Relaxed surfaces of Sc3S4 (I4/mmm)

Miller indices refer to the conventional cell with roughly a = 5.2 Å, c = 10.3 Å. A slab's termination, or an adsorbate's site, needn't be the most stable one. Unless it was free, the lattice is the bulk crystal's, which may come from another functional.

A (100) slab (12 S and 9 Sc atoms), relaxed in RPBE with the first 14 atoms held:
21
Lattice="5.2471 0 0 0 10.3649 0 0 0 20.1471" pbc="T T F"
S 2.624 0 5.817
S 0 2.514 6.133
S 0 7.851 6.133
S 2.624 5.182 6.199
Sc 2.624 2.684 6.329
Sc 2.624 7.681 6.329
Sc 0 0 6.362
S 0 0 8.824
S 2.624 2.564 8.824
Sc 0 2.667 8.824
S 0 5.182 8.824
Sc 2.624 5.182 8.824
Sc 0 7.698 8.824
S 2.624 7.801 8.824
Sc 5.244 0 11.283
Sc 2.622 2.687 11.318
Sc 2.622 7.678 11.318
S 5.246 2.513 11.511
S 2.625 5.182 11.451
S 5.246 7.852 11.511
S 2.621 0 11.834

A (100) slab (16 S and 12 Sc atoms), relaxed in r2SCAN:
28
Lattice="5.1838 0 0 0 10.2695 0 0 0 22.6757" pbc="T T F"
S 2.592 0 7.101
S 0 2.502 7.39
S 2.592 5.135 7.43
S 0 7.768 7.39
Sc 2.592 2.644 7.573
Sc 2.592 7.625 7.573
Sc 0 0 7.66
Sc 0 2.6 10.033
S 2.592 2.556 10.042
S 0 5.135 10.049
Sc 2.592 5.135 9.988
Sc 0 7.67 10.033
S 2.592 7.714 10.042
S 0 0 10.074
S 2.592 0 12.626
Sc 2.592 2.535 12.643
S 0 2.579 12.633
S 2.592 5.135 12.602
S 0 7.691 12.633
Sc 2.592 7.735 12.643
Sc 0 0 12.688
Sc 2.592 5.135 15.016
Sc 0 2.491 15.103
Sc 0 7.779 15.103
S 0 0 15.245
S 2.592 2.633 15.285
S 2.592 7.636 15.285
S 0 5.135 15.575

A (100) slab with S6Sc2 beyond the crystal's formula (38 S and 26 Sc atoms), relaxed in r2SCAN:
64
Lattice="10.3676 0 0 5.1838 10.2695 0 0 0 25.2676" pbc="T T F"
S 7.776 0.181 6.901
S 7.776 10.088 6.901
Sc 7.776 2.579 7.448
Sc 7.776 7.69 7.448
Sc 0 0 7.477
Sc 5.184 0 7.477
S 5.236 2.492 7.468
S 10.316 2.492 7.468
S 7.776 5.135 7.462
S 5.236 7.777 7.468
S 10.316 7.777 7.468
Sc 5.125 2.574 9.893
Sc 10.427 2.574 9.893
Sc 7.776 5.135 9.932
Sc 5.125 7.695 9.893
Sc 10.427 7.695 9.893
S 0 0 10.02
S 5.184 0 10.02
S 7.776 2.585 10.045
S 5.134 5.135 9.991
S 10.418 5.135 9.991
S 7.776 7.685 10.045
S 2.592 2.63 10.079
S 12.96 7.64 10.079
Sc 2.592 5.135 10.204
Sc 0 0 12.634
Sc 5.184 0 12.634
S 7.776 0.028 12.634
Sc 2.592 2.492 12.634
S 5.185 2.544 12.634
S 10.366 2.544 12.634
Sc 7.776 2.591 12.634
S 2.592 5.135 12.634
S 7.776 5.135 12.634
S 5.185 7.725 12.634
Sc 7.776 7.678 12.634
S 10.366 7.725 12.634
Sc 12.96 7.777 12.634
S 7.776 10.241 12.634
Sc 2.592 5.135 15.063
S 0 0 15.247
S 5.184 0 15.247
S 2.592 2.63 15.188
S 7.776 2.585 15.222
S 12.96 7.64 15.188
S 7.776 7.685 15.222
S 5.134 5.135 15.277
Sc 7.776 5.135 15.335
S 10.418 5.135 15.277
Sc 5.125 2.574 15.375
Sc 10.427 2.574 15.375
Sc 5.125 7.695 15.375
Sc 10.427 7.695 15.375
Sc 0 0 17.791
Sc 5.184 0 17.791
S 5.236 2.492 17.8
S 10.316 2.492 17.8
Sc 7.776 2.579 17.819
S 7.776 5.135 17.805
Sc 7.776 7.69 17.819
S 5.236 7.777 17.8
S 10.316 7.777 17.8
S 7.776 0.181 18.367
S 7.776 10.088 18.367

A (100) slab with S2Sc beyond the crystal's formula (38 S and 28 Sc atoms), relaxed in r2SCAN:
66
Lattice="10.2695 0 0 0 10.3676 0 0 0 25.2676" pbc="T T F"
S 0.071 2.592 7.042
S 0.006 7.776 7.072
S 7.794 0.091 7.422
S 5.127 2.592 7.395
S 7.794 5.093 7.422
S 2.521 5.247 7.365
S 2.521 10.305 7.365
Sc 2.658 2.592 7.528
Sc 7.653 2.592 7.531
Sc 10.223 5.187 7.601
Sc 2.295 7.776 7.582
Sc 10.223 10.364 7.601
Sc 5.144 2.592 9.935
S 5.137 5.247 9.948
S 5.137 10.304 9.948
S 2.564 2.592 9.992
S 7.721 2.592 10.014
S 0.008 5.195 10.042
Sc 2.599 5.194 10.019
Sc 7.673 5.248 9.963
S 2.613 7.776 10.046
Sc 7.673 10.303 9.963
S 0.008 10.357 10.042
Sc 2.599 10.358 10.019
S 7.66 7.776 10.084
Sc 5.184 7.776 10.37
S 5.141 2.592 12.489
Sc 0 0 12.634
S 7.71 0.001 12.618
Sc 2.547 2.592 12.576
Sc 7.714 2.592 12.606
S 10.262 2.592 12.625
Sc 0 5.184 12.634
S 7.71 5.183 12.618
S 0.008 7.776 12.642
S 2.56 -0.001 12.65
S 2.56 5.185 12.65
Sc 2.556 7.776 12.662
Sc 7.722 7.776 12.692
S 5.129 7.776 12.778
Sc 5.085 2.592 14.898
Sc 7.67 0.01 15.249
S 10.262 0.011 15.225
S 2.609 2.592 15.183
S 7.657 2.592 15.221
Sc 7.67 5.174 15.249
S 10.262 5.173 15.225
Sc 2.596 0.064 15.304
S 5.132 0.063 15.319
Sc 2.596 5.119 15.304
S 5.132 5.121 15.319
S 2.549 7.776 15.254
Sc 5.125 7.776 15.332
S 7.706 7.776 15.276
Sc 0.047 0.003 17.667
Sc 7.975 2.592 17.686
Sc 0.047 5.18 17.667
Sc 2.616 7.776 17.737
Sc 7.611 7.776 17.74
S 2.475 5.275 17.845
S 2.475 10.277 17.845
S 7.748 0.063 17.903
S 7.748 5.121 17.903
S 5.143 7.776 17.873
S 10.264 2.592 18.195
S 10.198 7.776 18.226
